Relaxed structures from a DFT study of chd adsorbed on Mo(111)

They can include metastable forms and reference structures, such as a clean host or a free molecule. Learned potentials proposed many of the starting structures, and made any amorphous part.

A slab (C6H8Mo84), relaxed in rev-vdW-DF2 with the first 42 atoms held:
98
Lattice="11.7814 0 0 -5.8907 10.203 0 0 0 27.5" pbc="T T F"
Mo 9.257 0.486 6
Mo 1.683 1.943 6
Mo 5.891 3.401 6
Mo -1.683 4.859 6
Mo 2.525 6.316 6
Mo 6.732 7.774 6
Mo -0.841 9.231 6
Mo 6.732 0.972 6.909
Mo -0.841 2.429 6.909
Mo 3.366 3.887 6.909
Mo 7.574 5.344 6.909
Mo 0 6.802 6.909
Mo 4.208 8.26 6.909
Mo -3.366 9.717 6.909
Mo 0 0 7.818
Mo 4.208 1.458 7.818
Mo 8.415 2.915 7.818
Mo 0.842 4.373 7.818
Mo 5.049 5.83 7.818
Mo -2.525 7.288 7.818
Mo 1.683 8.745 7.818
Mo 9.257 0.486 8.727
Mo 1.683 1.943 8.727
Mo 5.891 3.401 8.727
Mo -1.683 4.859 8.727
Mo 2.525 6.316 8.727
Mo 6.732 7.774 8.727
Mo -0.841 9.231 8.727
Mo 6.732 0.972 9.636
Mo -0.841 2.429 9.636
Mo 3.366 3.887 9.636
Mo 7.574 5.344 9.636
Mo 0 6.802 9.636
Mo 4.208 8.26 9.636
Mo -3.366 9.717 9.636
Mo 0 0 10.545
Mo 4.208 1.458 10.545
Mo 8.415 2.915 10.545
Mo 0.842 4.373 10.545
Mo 5.049 5.83 10.545
Mo -2.525 7.288 10.545
Mo 1.683 8.745 10.545
Mo 9.261 0.49 11.472
Mo 1.681 1.941 11.465
Mo 5.892 3.403 11.462
Mo -1.686 4.857 11.47
Mo 2.526 6.318 11.467
Mo 6.732 7.775 11.461
Mo -0.842 9.232 11.465
Mo 6.736 0.97 12.393
Mo -0.843 2.435 12.382
Mo 3.353 3.887 12.388
Mo 7.576 5.334 12.393
Mo 0 6.79 12.395
Mo 4.213 8.261 12.391
Mo -3.369 9.714 12.387
Mo -0.011 0.024 13.305
Mo 4.208 1.46 13.29
Mo 8.433 2.913 13.304
Mo 0.813 4.344 13.285
Mo 5.043 5.827 13.287
Mo -2.53 7.289 13.293
Mo 1.677 8.742 13.292
Mo 1.668 1.951 14.218
Mo 9.261 0.492 14.255
Mo 5.88 3.408 14.254
Mo -1.681 4.861 14.253
Mo 2.509 6.306 14.272
Mo 6.729 7.768 14.256
Mo -0.849 9.24 14.271
Mo 6.744 0.981 15.019
Mo 3.34 3.883 15.022
Mo 7.578 5.329 15.018
Mo -0.003 6.793 15.018
Mo 4.216 8.266 15.02
Mo -3.382 9.729 15.018
Mo -0.843 2.402 15.197
Mo 4.221 1.461 15.734
Mo 5.044 5.828 15.733
Mo -2.552 7.306 15.736
Mo 1.675 8.734 15.733
Mo 8.391 2.907 15.803
Mo 5.917 10.099 15.8
Mo 0.896 4.454 15.858
C -0.512 1.777 17.322
C 9.914 2.379 17.403
H -1.207 5.293 17.531
H 9.155 1.575 17.567
H -0.417 0.724 17.725
H 1.586 2.18 17.736
C 0.594 2.639 17.694
C 0.449 3.981 18.063
C -0.924 4.575 18.33
C -2.012 3.507 18.433
H 8.775 3.991 18.354
H 1.32 4.471 18.517
H -0.88 5.169 19.259
H 9.801 3.046 19.44

A slab (C6H8Mo84), relaxed in rev-vdW-DF2 with the first 42 atoms held:
98
Lattice="11.7814 0 0 -5.8907 10.203 0 0 0 27.5" pbc="T T F"
Mo 9.257 0.486 6
Mo 1.683 1.943 6
Mo 5.891 3.401 6
Mo -1.683 4.859 6
Mo 2.525 6.316 6
Mo 6.732 7.774 6
Mo -0.841 9.231 6
Mo 6.732 0.972 6.909
Mo -0.841 2.429 6.909
Mo 3.366 3.887 6.909
Mo 7.574 5.344 6.909
Mo 0 6.802 6.909
Mo 4.208 8.26 6.909
Mo -3.366 9.717 6.909
Mo 0 0 7.818
Mo 4.208 1.458 7.818
Mo 8.415 2.915 7.818
Mo 0.842 4.373 7.818
Mo 5.049 5.83 7.818
Mo -2.525 7.288 7.818
Mo 1.683 8.745 7.818
Mo 9.257 0.486 8.727
Mo 1.683 1.943 8.727
Mo 5.891 3.401 8.727
Mo -1.683 4.859 8.727
Mo 2.525 6.316 8.727
Mo 6.732 7.774 8.727
Mo -0.841 9.231 8.727
Mo 6.732 0.972 9.636
Mo -0.841 2.429 9.636
Mo 3.366 3.887 9.636
Mo 7.574 5.344 9.636
Mo 0 6.802 9.636
Mo 4.208 8.26 9.636
Mo -3.366 9.717 9.636
Mo 0 0 10.545
Mo 4.208 1.458 10.545
Mo 8.415 2.915 10.545
Mo 0.842 4.373 10.545
Mo 5.049 5.83 10.545
Mo -2.525 7.288 10.545
Mo 1.683 8.745 10.545
Mo 9.25 0.488 11.467
Mo 1.685 1.943 11.47
Mo 5.893 3.4 11.469
Mo -1.681 4.858 11.46
Mo 2.52 6.318 11.464
Mo 6.729 7.775 11.464
Mo -0.84 9.23 11.471
Mo 6.721 0.967 12.378
Mo -0.846 2.429 12.389
Mo 3.367 3.871 12.393
Mo 7.572 5.335 12.385
Mo 0.003 6.803 12.393
Mo 4.2 8.258 12.393
Mo -3.365 9.716 12.4
Mo 4.243 1.445 13.293
Mo 8.396 2.894 13.303
Mo 0.846 4.367 13.29
Mo 5.036 5.834 13.295
Mo -2.534 7.281 13.289
Mo 1.666 8.77 13.305
Mo 5.888 10.201 13.295
Mo 5.866 3.383 14.217
Mo -1.679 4.861 14.25
Mo -0.869 9.238 14.243
Mo 9.246 0.489 14.252
Mo 1.712 1.934 14.276
Mo 2.507 6.313 14.258
Mo 6.71 7.761 14.264
Mo -0.849 2.433 15.017
Mo 3.362 3.88 15.03
Mo 7.56 5.321 15.009
Mo -0.001 6.819 15.018
Mo 4.176 8.263 15.026
Mo -3.386 9.704 15.021
Mo 6.758 0.981 15.195
Mo 11.771 -0.001 15.738
Mo 0.827 4.375 15.739
Mo 5.021 5.847 15.738
Mo -2.555 7.238 15.732
Mo 8.491 2.993 15.79
Mo 1.675 8.736 15.798
Mo 4.132 1.462 15.888
H -1.605 9.899 17.145
C 7.119 1.633 17.323
C 7.132 0.143 17.395
H 8.049 2.139 17.717
C 5.893 2.309 17.697
H 2.272 10.004 17.661
H 5.922 3.401 17.75
C 4.694 0.153 18.125
C 4.72 1.652 18.07
H 0.122 8.64 18.186
C 0.188 9.737 18.326
H 3.913 2.23 18.533
H -1.923 10.002 18.872
H 0.497 9.904 19.376

A slab (C6H8Mo84), relaxed in rev-vdW-DF2 with the first 42 atoms held:
98
Lattice="11.7814 0 0 -5.8907 10.203 0 0 0 27.5" pbc="T T F"
Mo 9.257 0.486 6
Mo 1.683 1.943 6
Mo 5.891 3.401 6
Mo -1.683 4.859 6
Mo 2.525 6.316 6
Mo 6.732 7.774 6
Mo -0.841 9.231 6
Mo 6.732 0.972 6.909
Mo -0.841 2.429 6.909
Mo 3.366 3.887 6.909
Mo 7.574 5.344 6.909
Mo 0 6.802 6.909
Mo 4.208 8.26 6.909
Mo -3.366 9.717 6.909
Mo 0 0 7.818
Mo 4.208 1.458 7.818
Mo 8.415 2.915 7.818
Mo 0.842 4.373 7.818
Mo 5.049 5.83 7.818
Mo -2.525 7.288 7.818
Mo 1.683 8.745 7.818
Mo 9.257 0.486 8.727
Mo 1.683 1.943 8.727
Mo 5.891 3.401 8.727
Mo -1.683 4.859 8.727
Mo 2.525 6.316 8.727
Mo 6.732 7.774 8.727
Mo -0.841 9.231 8.727
Mo 6.732 0.972 9.636
Mo -0.841 2.429 9.636
Mo 3.366 3.887 9.636
Mo 7.574 5.344 9.636
Mo 0 6.802 9.636
Mo 4.208 8.26 9.636
Mo -3.366 9.717 9.636
Mo 0 0 10.545
Mo 4.208 1.458 10.545
Mo 8.415 2.915 10.545
Mo 0.842 4.373 10.545
Mo 5.049 5.83 10.545
Mo -2.525 7.288 10.545
Mo 1.683 8.745 10.545
Mo 9.252 0.481 11.465
Mo 1.684 1.946 11.466
Mo 5.89 3.404 11.469
Mo -1.679 4.856 11.469
Mo 2.527 6.316 11.471
Mo 6.734 7.769 11.461
Mo -0.842 9.233 11.462
Mo 6.734 0.962 12.398
Mo -0.839 2.416 12.403
Mo 3.369 3.886 12.396
Mo 7.577 5.334 12.389
Mo 0.008 6.799 12.397
Mo 4.21 8.254 12.37
Mo -3.374 9.714 12.386
Mo 4.2 1.454 13.292
Mo 8.418 2.914 13.29
Mo 0.832 4.364 13.302
Mo 5.038 5.86 13.308
Mo -2.519 7.285 13.294
Mo 1.689 8.734 13.296
Mo 5.88 10.175 13.262
Mo 9.267 0.475 14.214
Mo 6.733 7.779 14.222
Mo 1.663 1.925 14.262
Mo 5.888 3.409 14.275
Mo -1.688 4.849 14.278
Mo 2.519 6.323 14.266
Mo -0.851 9.229 14.257
Mo 6.734 0.951 15.012
Mo 3.363 3.885 15.019
Mo 7.572 5.357 15.017
Mo 0.01 6.812 15.031
Mo -3.399 9.708 15.021
Mo -0.835 2.392 15.056
Mo 4.182 8.314 15.139
Mo 4.199 1.456 15.731
Mo 8.38 2.925 15.74
Mo 0.852 4.372 15.743
Mo -2.517 7.286 15.74
Mo 5.088 5.762 15.754
Mo 1.689 8.711 15.823
Mo -5.866 10.166 15.88
H 8.894 1.303 17.117
C 3.382 8.503 17.398
C 4.872 8.519 17.479
H 5.378 7.566 17.699
H 2.99 7.534 17.758
H 1.637 9.824 17.834
C 10.805 0.743 18.016
C 5.54 9.679 18.018
C 9.302 0.822 18.052
C 2.712 9.666 18.149
H -5.217 9.563 18.392
H -0.43 1.573 18.468
H 8.978 1.461 18.891
H 2.625 9.366 19.21

A slab (C6H8Mo84), relaxed in rev-vdW-DF2 with the first 42 atoms held:
98
Lattice="11.7814 0 0 -5.8907 10.203 0 0 0 27.5" pbc="T T F"
Mo 9.257 0.486 6
Mo 1.683 1.943 6
Mo 5.891 3.401 6
Mo -1.683 4.859 6
Mo 2.525 6.316 6
Mo 6.732 7.774 6
Mo -0.841 9.231 6
Mo 6.732 0.972 6.909
Mo -0.841 2.429 6.909
Mo 3.366 3.887 6.909
Mo 7.574 5.344 6.909
Mo 0 6.802 6.909
Mo 4.208 8.26 6.909
Mo -3.366 9.717 6.909
Mo 0 0 7.818
Mo 4.208 1.458 7.818
Mo 8.415 2.915 7.818
Mo 0.842 4.373 7.818
Mo 5.049 5.83 7.818
Mo -2.525 7.288 7.818
Mo 1.683 8.745 7.818
Mo 9.257 0.486 8.727
Mo 1.683 1.943 8.727
Mo 5.891 3.401 8.727
Mo -1.683 4.859 8.727
Mo 2.525 6.316 8.727
Mo 6.732 7.774 8.727
Mo -0.841 9.231 8.727
Mo 6.732 0.972 9.636
Mo -0.841 2.429 9.636
Mo 3.366 3.887 9.636
Mo 7.574 5.344 9.636
Mo 0 6.802 9.636
Mo 4.208 8.26 9.636
Mo -3.366 9.717 9.636
Mo 0 0 10.545
Mo 4.208 1.458 10.545
Mo 8.415 2.915 10.545
Mo 0.842 4.373 10.545
Mo 5.049 5.83 10.545
Mo -2.525 7.288 10.545
Mo 1.683 8.745 10.545
Mo 9.248 0.487 11.46
Mo 1.683 1.948 11.456
Mo 5.895 3.404 11.464
Mo -1.685 4.86 11.473
Mo 2.526 6.316 11.47
Mo 6.737 7.767 11.464
Mo -0.843 9.227 11.466
Mo 6.725 0.97 12.394
Mo -0.842 2.417 12.389
Mo 3.366 3.873 12.392
Mo 7.578 5.342 12.393
Mo -0.003 6.795 12.403
Mo 4.209 8.258 12.395
Mo -3.369 9.719 12.36
Mo -5.882 10.192 13.241
Mo 4.198 1.438 13.258
Mo 8.413 2.909 13.295
Mo 0.834 4.367 13.289
Mo 5.035 5.83 13.295
Mo -2.538 7.32 13.307
Mo 1.683 8.745 13.298
Mo 1.676 1.908 14.219
Mo 6.711 7.792 14.232
Mo 9.271 0.473 14.261
Mo 5.88 3.382 14.26
Mo -1.688 4.863 14.292
Mo 2.513 6.314 14.281
Mo -0.849 9.257 14.252
Mo 6.711 0.974 15.028
Mo -0.839 2.385 15.025
Mo 3.364 3.859 15.015
Mo 7.555 5.35 15.009
Mo -0.011 6.814 15.028
Mo 4.227 8.274 15.031
Mo -3.391 9.771 15.132
Mo 8.41 2.915 15.737
Mo 0.812 4.359 15.738
Mo 5.043 5.819 15.736
Mo 1.685 8.742 15.741
Mo -2.515 7.21 15.751
Mo 11.765 0.018 15.885
Mo 4.178 1.524 15.858
H 1.489 2.71 17.248
C -4.1 9.634 17.444
C 3.087 0.106 17.514
H -4.069 8.544 17.597
H -1.952 9.66 17.751
C 3.201 1.51 17.854
C 0.596 0.126 17.954
C 1.929 2.272 18.185
H 5.739 9.641 18.39
H 4.074 1.756 18.481
C 0.84 1.375 18.783
H -0.095 1.946 18.899
H 2.162 3.115 18.854
H 1.162 1.068 19.8
